Relaxed crystal structures

NaIr2B2 (Fddd), relaxed in r2SCAN:
{"group": "Fddd", "origin": 2, "cell": {"a": 6.034, "b": 9.092, "c": 10.396}, "sites": [["Na", "8a", 0.125, 0.125, 0.125], ["Ir", "16g", 0.125, 0.125, 0.493], ["B", "16f", 0.125, 0.444, 0.125]]}

ZrIr3B (Pm-3m), relaxed in r2SCAN:
{"group": "Pm-3m", "cell": {"a": 4.149}, "sites": [["Zr", "1a", 0, 0, 0], ["B", "1b", 0.5, 0.5, 0.5], ["Ir", "3c", 0, 0.5, 0.5]]}

TiIr3B (Pm-3m), relaxed in r2SCAN:
{"group": "Pm-3m", "cell": {"a": 4.079}, "sites": [["Ti", "1a", 0, 0, 0], ["B", "1b", 0.5, 0.5, 0.5], ["Ir", "3c", 0, 0.5, 0.5]]}

IrB (Cmcm), relaxed in r2SCAN:
{"group": "Cmcm", "cell": {"a": 3.984, "b": 5.853, "c": 3.944}, "sites": [["Ir", "4c", 0, 0.2466, 0.25], ["B", "4c", 0, 0.6058, 0.25]]}

Mo2IrB2 (P4/mbm), relaxed in PBEsol:
{"group": "P4/mbm", "cell": {"a": 5.503, "c": 3.66}, "sites": [["Mo", "4h", 0.1689, 0.6689, 0.5], ["Ir", "2a", 0, 0, 0], ["B", "4g", 0.3836, 0.8836, 0]]}

Mo2IrB2 (P4/mbm), relaxed in r2SCAN:
{"group": "P4/mbm", "cell": {"a": 5.517, "c": 3.692}, "sites": [["Mo", "4h", 0.1686, 0.6686, 0.5], ["Ir", "2a", 0, 0, 0], ["B", "4g", 0.384, 0.884, 0]]}

V2IrB2 (P4/mbm), relaxed in PBEsol:
{"group": "P4/mbm", "cell": {"a": 5.511, "c": 3.325}, "sites": [["V", "4h", 0.169, 0.669, 0.5], ["Ir", "2a", 0, 0, 0], ["B", "4g", 0.3832, 0.8832, 0]]}

Cr2IrB2 (P4/mbm), relaxed in PBEsol:
{"group": "P4/mbm", "cell": {"a": 5.414, "c": 3.316}, "sites": [["Cr", "4h", 0.1676, 0.6676, 0.5], ["Ir", "2a", 0, 0, 0], ["B", "4g", 0.383, 0.883, 0]]}

V2IrB2 (P4/mbm), relaxed in r2SCAN:
{"group": "P4/mbm", "cell": {"a": 5.507, "c": 3.383}, "sites": [["V", "4h", 0.1682, 0.6682, 0.5], ["Ir", "2a", 0, 0, 0], ["B", "4g", 0.3834, 0.8834, 0]]}
